Relaxed structures from a DFT study of the superlattice extrinsic stacking fault on (1 1 1) with displacement vector 1/3[-1 -1 2] on each of two planes in L12 Al3Lu

They can include metastable forms and reference structures, such as a clean host or a free molecule. Learned potentials proposed many of the starting structures, and made any amorphous part.

The faulted cell (60 Al and 20 Lu atoms), relaxed in r2SCAN:
80
Lattice="5.883 0 0.0005 2.9415 5.0948 0.0005 0.0044 0.0018 47.7659" pbc="T T T"
Lu 0 0 0
Al 2.942 0 0
Al 1.471 2.547 0
Al 4.412 2.547 0
Lu 2.942 1.699 2.402
Al 5.883 1.698 2.402
Al 4.412 4.247 2.402
Al 7.355 4.247 2.402
Al 1.47 0.849 4.808
Al 4.415 0.849 4.808
Al 2.942 3.399 4.808
Lu 5.884 3.397 4.807
Lu 0.001 0.001 7.228
Al 4.416 2.55 7.196
Al 7.351 2.55 7.197
Al 5.884 5.092 7.197
Lu 2.942 1.699 9.577
Al 5.884 1.82 9.576
Al 4.519 4.185 9.576
Al 7.25 4.186 9.577
Lu 0.002 0.001 11.941
Al 2.943 0.001 11.941
Al 1.473 2.548 11.941
Al 4.414 2.548 11.942
Al 1.579 0.91 14.306
Al 4.31 0.911 14.307
Al 2.944 3.276 14.306
Lu 5.886 3.397 14.306
Lu 0.003 0.001 16.654
Al 2.944 0.005 16.686
Al 1.477 2.546 16.686
Al 4.412 2.547 16.687
Lu 2.945 1.699 19.076
Al 5.886 1.697 19.075
Al 4.414 4.248 19.075
Al 7.358 4.248 19.074
Al 1.474 0.85 21.481
Al 4.417 0.85 21.481
Al 2.945 3.399 21.481
Lu 5.886 3.398 21.481
Lu 0.004 0.002 23.883
Al 2.946 0.002 23.883
Al 1.475 2.549 23.883
Al 4.417 2.549 23.883
Lu 2.947 1.701 26.285
Al 5.888 1.699 26.285
Al 4.417 4.248 26.285
Al 7.36 4.249 26.285
Al 1.475 0.851 28.691
Al 4.419 0.851 28.691
Al 2.947 3.401 28.691
Lu 5.889 3.399 28.69
Lu 0.006 0.003 31.111
Al 4.421 2.552 31.079
Al 7.356 2.552 31.08
Al 5.889 5.094 31.08
Lu 2.947 1.702 33.46
Al 5.889 1.823 33.46
Al 4.524 4.188 33.459
Al 7.255 4.188 33.46
Lu 0.007 0.003 35.824
Al 2.948 0.003 35.824
Al 1.478 2.55 35.824
Al 4.419 2.55 35.824
Al 1.584 0.913 38.189
Al 4.315 0.913 38.19
Al 2.949 3.278 38.189
Lu 5.891 3.399 38.189
Lu 0.008 0.003 40.537
Al 2.949 0.007 40.569
Al 1.482 2.548 40.569
Al 4.417 2.549 40.57
Lu 2.95 1.701 42.959
Al 5.891 1.699 42.958
Al 4.419 4.25 42.958
Al 7.363 4.249 42.957
Al 1.478 0.852 45.364
Al 4.421 0.852 45.364
Al 2.95 3.401 45.364
Lu 5.891 3.4 45.364
